Relaxed structures: amorphous Fe58B34Hf8

A learned potential made each cell by melting and quenching, and DFT then relaxed it at 0 K.

A cell of the glass, with its volume free (34 B, 58 Fe and 8 Hf atoms), relaxed in r2SCAN:
100
Lattice="10.0851 0 0 0 10.0851 0 0 0 10.0851" pbc="T T T"
Fe 7.89 2.775 0.001
Fe 3.044 4.514 0.011
Hf 5.624 1.328 0.258
Fe 3.591 7.486 0.35
B 3.385 2.454 0.413
B 3.466 9.771 0.585
B 0.909 4.644 0.654
Fe 5.68 8.791 0.676
B 2.286 1.126 0.756
Fe 8.053 10.073 0.79
B 4.698 5.528 0.928
B 1.191 8.284 0.919
Fe 9.875 1.637 1.311
Fe 4.757 3.468 1.643
Fe 9.307 4.043 1.772
Fe 6.713 5.047 1.761
Fe 0.024 6.41 1.841
Fe 7.76 7.337 1.752
B 3.912 8.875 2.031
Fe 7.442 2.362 2.193
Fe 1.862 9.878 2.232
Fe 3.957 0.889 2.311
Fe 2.96 5.371 2.258
Fe 9.644 9.01 2.27
Hf 1.861 2.859 2.363
Fe 5.058 7.113 2.417
Fe 2.083 7.573 2.628
B 8.621 0.775 2.837
B 5.673 1.784 2.913
Hf 6.556 9.528 3.128
B 9.272 2.49 3.174
B 6.185 3.476 3.371
B 6.831 6.408 3.47
Fe 8.19 4.482 3.704
Fe 0.755 5.073 3.731
Fe 5.056 5.195 3.822
B 3.527 6.645 3.841
Fe 0.456 0.961 3.878
Fe 4.214 2.878 3.933
B 0.868 8.855 3.948
Fe 3.843 8.818 4.095
B 4.953 0.863 4.297
Hf 9.02 7.107 4.417
Fe 2.802 0.86 4.47
B 2.835 5.112 4.515
Fe 8.888 9.638 4.573
Fe 2.133 3.126 4.934
Hf 7.348 1.853 4.963
Fe 9.912 3.056 4.991
Fe 1.666 7.096 4.972
B 5.719 3.698 5.127
Fe 5.809 7.518 5.055
Fe 6.866 5.441 5.431
B 7.345 8.915 5.461
B 8.945 4.691 5.722
B 1.232 1.311 5.769
B 9.594 1.141 5.85
Fe 3.797 6.505 5.853
B 4.181 8.451 6.101
Fe 0.777 9.121 6.065
Fe 5.619 9.82 6.1
Fe 4.626 1.956 6.168
Fe 1.292 4.976 6.242
Fe 3.959 4.248 6.258
Fe 3.021 10.066 6.726
B 2.587 7.963 6.755
Fe 8.326 0.121 7.006
Fe 6.357 3.672 7.059
Fe 2.108 2.512 7.154
B 7.827 5.067 7.167
B 9.472 5.408 7.279
Hf 7.841 7.556 7.389
Fe 5.63 5.774 7.533
Fe 0.613 7.022 7.513
Hf 9.089 2.95 7.603
Fe 0.639 0.752 7.716
Fe 6.52 1.646 7.782
B 4.773 0.613 7.962
B 2.7 4.227 7.994
Fe 2.87 6.212 8.029
Fe 4.668 7.877 8.014
B 9.949 8.92 8.05
Fe 4.218 2.88 8.531
Fe 0.852 4.655 8.61
Fe 2.04 8.646 8.72
Fe 6.426 9.468 8.656
Fe 2.965 0.833 8.945
B 8.523 9.385 8.928
B 7.921 0.933 8.992
B 4.315 9.46 9.217
B 4.441 5.87 9.258
Fe 1.49 2.584 9.548
Fe 5.912 4.167 9.571
Hf 8.584 5.564 9.587
B 7.609 8.114 9.839
Fe 6.135 6.692 9.933
Fe 9.651 7.96 9.873
Fe 0.638 0.014 10
B 9.835 3.475 9.993
Fe 1.46 6.478 10.025

A cell of the glass, with its volume free (34 B, 58 Fe and 8 Hf atoms), relaxed in r2SCAN:
100
Lattice="10.0751 0 0 0 10.0751 0 0 0 10.0751" pbc="T T T"
Fe 8.462 7.003 0.016
Fe 1.854 1.343 0.477
Fe 3.805 5.25 0.487
Fe 0.237 9.335 0.455
Fe 7.37 3.058 0.904
B 1.998 4.338 0.895
Fe 6.38 5.96 0.894
Hf 4.337 7.965 0.939
B 2.326 9.463 0.938
B 8.297 5.041 1.024
Fe 8.017 9.171 1.227
Fe 5.597 0.741 1.276
Fe 0.193 5.573 1.461
B 3.499 0.576 1.619
Fe 9.697 1.402 1.595
Fe 3.626 2.989 1.638
B 9.722 7.642 1.579
B 5.397 4.277 1.655
Fe 1.722 7.655 1.724
B 9.105 3.744 1.844
Fe 1.047 3.232 2.227
B 4.688 5.832 2.283
B 5.87 2.736 2.429
Fe 7.926 7.101 2.532
Fe 7.562 1.192 2.603
B 5.886 7.056 2.582
B 2.415 1.667 2.743
Fe 2.489 5.541 2.664
B 4.483 9.68 2.76
Fe 7.306 4.569 2.893
Fe 10.04 9.188 2.97
Fe 6.235 8.927 3.28
B 8.129 9.297 3.295
Fe 2.49 9.583 3.315
Fe 4.432 1.539 3.542
Fe 4.002 7.504 3.496
Fe 10.052 6.695 3.621
Fe 9.01 3.017 3.731
Fe 4.911 4.163 3.662
B 0.641 4.562 3.695
B 1.931 7.518 3.778
Fe 0.782 1.227 3.929
Fe 2.618 3.477 4.009
B 8.005 6.078 4.357
Fe 6.527 2.33 4.487
Fe 6.112 6.74 4.583
Fe 8.36 8.076 4.931
Fe 4.537 9.51 4.887
Fe 3.843 5.732 5.071
Fe 1.515 5.719 5.2
B 2.879 7.823 5.247
Fe 0.863 8.707 5.216
Hf 8.49 0.574 5.277
Fe 6.963 4.487 5.345
Fe 9.359 4.968 5.294
Fe 2.752 1.599 5.464
B 6.372 8.582 5.564
B 4.927 1.415 5.701
Fe 0.59 2.851 5.74
B 8.404 2.944 5.691
B 2.591 4.142 5.905
Fe 4.624 3.469 6.067
B 10.007 7.011 6.128
B 0.717 0.638 6.193
B 5.399 5.621 6.446
Fe 4.688 7.591 6.523
B 7.516 9.014 6.794
Fe 6.689 2.318 6.947
Hf 7.607 6.622 6.927
Fe 5.677 10.071 6.918
Hf 2.812 9.563 7.001
B 2.651 3.068 7.19
Fe 1.947 7.028 7.176
B 6.39 4.531 7.33
Fe 8.602 4.066 7.366
Fe 1.086 4.446 7.443
Fe 9.245 1.784 7.58
B 7.622 0.412 7.683
Fe 3.526 5.046 7.654
Fe 4.104 1.775 7.797
Hf 9.732 9.039 7.796
Fe 1.478 1.58 7.967
Fe 9.856 6.19 8.242
B 4.211 8.152 8.526
Fe 5.422 6.292 8.612
B 7.692 2.779 8.863
B 3.438 6.663 8.965
Hf 6.597 8.675 9.039
Fe 6.059 1.233 9.091
Fe 7.57 5.005 9.148
Fe 2.679 3.306 9.28
Hf 5.368 3.641 9.341
Fe 2.136 8.294 9.305
B 0.153 0.97 9.42
Fe 3.955 10.002 9.402
Fe 1.721 5.771 9.54
Fe 8.246 0.893 9.729
Hf 9.949 3.455 9.696
B 0.423 7.296 10.039
B 3.985 1.797 10.05

A cell of the glass, with its volume free (34 B, 58 Fe and 8 Hf atoms), relaxed in r2SCAN:
100
Lattice="10.0731 0 0 0 10.0731 0 0 0 10.0731" pbc="T T T"
Fe 10.052 1.917 0.086
Fe 1.483 4.022 0.08
B 5.175 8.023 0.108
B 4.731 3.425 0.402
Fe 3.102 1.778 0.502
B 9.965 7.579 0.632
Fe 7.54 0.889 0.697
Fe 8.791 5.762 0.706
Fe 7.651 3.243 0.947
Fe 7.91 8.334 0.872
Fe 9.965 9.723 0.903
Fe 5.934 4.795 1.357
B 5.462 6.952 1.422
B 1.583 2.611 1.61
Fe 3.726 8.125 1.615
B 3.902 0.227 1.729
Fe 3.297 3.937 1.751
Fe 5.907 9.377 1.784
B 8.885 1.88 1.902
Fe 9.818 3.71 1.978
Hf 1.441 6.175 1.97
Hf 5.453 2.027 2.321
Fe 1.992 9.57 2.281
B 7.748 4.548 2.578
Fe 4.2 5.936 2.623
Fe 7.136 6.48 2.558
Fe 9.333 7.702 2.624
Fe 8.284 0.199 2.832
B 9.193 5.55 2.878
Fe 2.894 1.705 2.962
B 1.672 3.558 3.063
B 7.405 8.506 3.053
B 0.134 9.686 3.092
Fe 0.402 1.665 3.206
Fe 5.447 7.699 3.652
Fe 4.116 9.824 3.715
B 3.915 3.382 3.758
B 0.929 8.326 3.757
Fe 2.811 7.637 3.856
Fe 5.657 4.558 4.04
Hf 7.874 2.603 4.175
Fe 2.683 5.037 4.187
Fe 0.17 4.166 4.34
Fe 0.268 6.479 4.435
B 7.546 7.49 4.429
Fe 7.982 5.354 4.687
Fe 9.187 8.973 4.734
B 4.322 6.333 4.755
Hf 6.497 9.792 4.969
Hf 1.739 0.196 5.145
Fe 2.355 2.805 5.059
Fe 4.997 2.217 5.214
B 0.338 2.338 5.266
B 2.794 6.519 5.609
B 4.147 0.297 5.744
Fe 4.029 8.273 5.847
Fe 6.132 6.685 5.859
Fe 1.256 7.847 5.881
Fe 9.237 0.913 5.968
B 9.458 5.416 6.208
Fe 1.4 5.08 6.328
Fe 8.507 7.343 6.269
Fe 9.014 3.41 6.412
Fe 6.611 4.137 6.443
Hf 4.052 4.695 6.627
B 3.519 1.744 6.747
B 9.913 9.028 6.698
Fe 7.035 1.818 6.821
Fe 7.919 9.511 7.27
B 5.134 2.623 7.423
B 0.13 6.585 7.354
Fe 5.228 0.369 7.484
Fe 2.765 9.564 7.562
Hf 1.315 2.337 7.657
Fe 2.54 6.887 7.657
Fe 7.995 5.58 7.817
B 5.907 5.94 7.813
B 6.989 7.486 7.792
B 0.917 8.14 7.917
B 8.919 1.356 7.98
Fe 4.821 7.784 8.071
Fe 10.071 4.535 8.243
B 2.184 4.733 8.284
Fe 0.285 10.03 8.37
B 3.45 1.242 8.523
B 7.282 0.94 8.685
Fe 8.049 3.071 8.709
Fe 3.613 3.283 8.814
Fe 9.004 7.827 8.813
Fe 5.931 4.139 8.867
Fe 6.542 9.122 9.173
B 1.987 0.467 9.333
Fe 0.931 6.352 9.335
B 8.576 9.933 9.321
Fe 5.537 1.691 9.509
Fe 6.66 6.533 9.736
Hf 3.826 5.873 9.82
Fe 3.971 9.677 9.814
Fe 1.743 8.462 9.875
B 9.43 3.911 10.029

A cell of the glass, with its volume free (34 B, 58 Fe and 8 Hf atoms), relaxed in r2SCAN:
100
Lattice="10.0832 0 0 0 10.0832 0 0 0 10.0832" pbc="T T T"
B 9.78 9.187 0.104
Fe 9.05 1.262 0.177
B 7.245 2.358 0.231
B 2.211 5.834 0.21
Fe 1.517 7.85 0.269
Fe 6.244 0.512 0.494
B 5.409 5.82 0.469
Fe 7.787 6.081 0.558
Hf 1.009 3.384 0.883
B 4.868 4.144 1.02
Hf 5.756 8.143 1.304
Fe 1.069 0.06 1.384
Fe 3.442 2.411 1.444
Fe 8.333 3.63 1.492
Fe 9.568 7.437 1.457
B 9.704 5.301 1.554
Fe 8.274 9.534 1.627
B 7.711 1.544 1.764
Fe 3.842 5.847 1.828
Fe 5.918 2.545 1.933
B 4.669 0.473 1.986
Fe 3.163 8.46 1.987
Fe 1.564 5.898 2.127
B 2.945 0.51 2.338
Fe 6.259 5.173 2.358
B 1.239 8.032 2.501
B 8.409 5.608 2.579
Fe 9.563 1.262 2.704
B 4.469 3.815 2.707
B 2.677 4.044 2.75
B 9.841 8.903 2.881
Fe 7.796 7.571 3.098
Fe 6.493 0.449 3.199
Fe 1.585 2.144 3.197
Fe 9.871 3.97 3.328
Fe 7.861 2.558 3.713
Fe 5.285 7.084 3.685
Fe 3.874 1.822 3.794
Fe 4.333 9.458 3.768
Fe 2.879 7.358 4.073
Hf 0.168 6.622 4.239
Fe 5.736 3.108 4.301
Fe 4.111 5.031 4.323
Hf 1.502 9.793 4.3
Fe 8.877 9.499 4.507
Fe 1.76 4.131 4.637
Hf 7.409 5.298 4.741
Fe 6.664 8.719 4.923
B 7.399 0.909 5.073
Fe 9.527 1.662 5.198
B 8.354 7.568 5.182
B 2.499 5.961 5.4
B 4.757 8.215 5.446
B 4.068 2.986 5.638
B 3.234 8.893 5.65
Fe 2.011 2.093 5.923
Fe 9.675 4.001 5.886
B 5.41 4.259 5.861
Hf 5.064 0.581 6.036
B 9.645 8.262 6.119
Fe 5.292 6.342 6.198
Fe 7.227 2.699 6.37
B 1.285 5.322 6.387
Fe 1.621 7.738 6.36
Fe 3.299 4.584 6.685
Fe 0.299 0.048 6.816
B 5.892 8.355 6.791
Fe 7.944 9.89 6.872
Fe 9.616 6.122 6.992
B 0.221 2.372 7.06
Fe 7.662 7.515 7.075
Fe 2.533 0.01 7.191
Fe 7.405 5.083 7.267
Fe 3.935 8.059 7.438
Fe 3.565 2.267 7.737
B 5.621 2.284 7.664
B 9.084 1.435 7.788
Fe 5.376 4.26 7.854
B 4.154 6.038 7.945
Fe 1.409 3.887 8.033
Fe 2.069 6.276 8.211
Fe 10.035 8.049 8.299
B 2.188 8.376 8.445
B 5.135 0.867 8.487
Fe 7.183 1.325 8.535
Hf 8.9 3.653 8.726
B 8.396 6.46 8.719
Fe 5.784 9.093 8.659
B 9.355 10.039 8.666
Fe 1.079 1.556 8.758
Fe 6.069 6.647 8.762
B 1.135 9.631 9.115
B 2.756 2.6 9.529
Fe 3.599 4.557 9.466
Fe 7.911 8.572 9.466
Fe 4.972 2.48 9.718
Fe 0.162 5.807 9.688
Fe 3.818 7.194 9.734
Hf 3.403 0.023 9.907
Fe 6.532 4.24 9.882
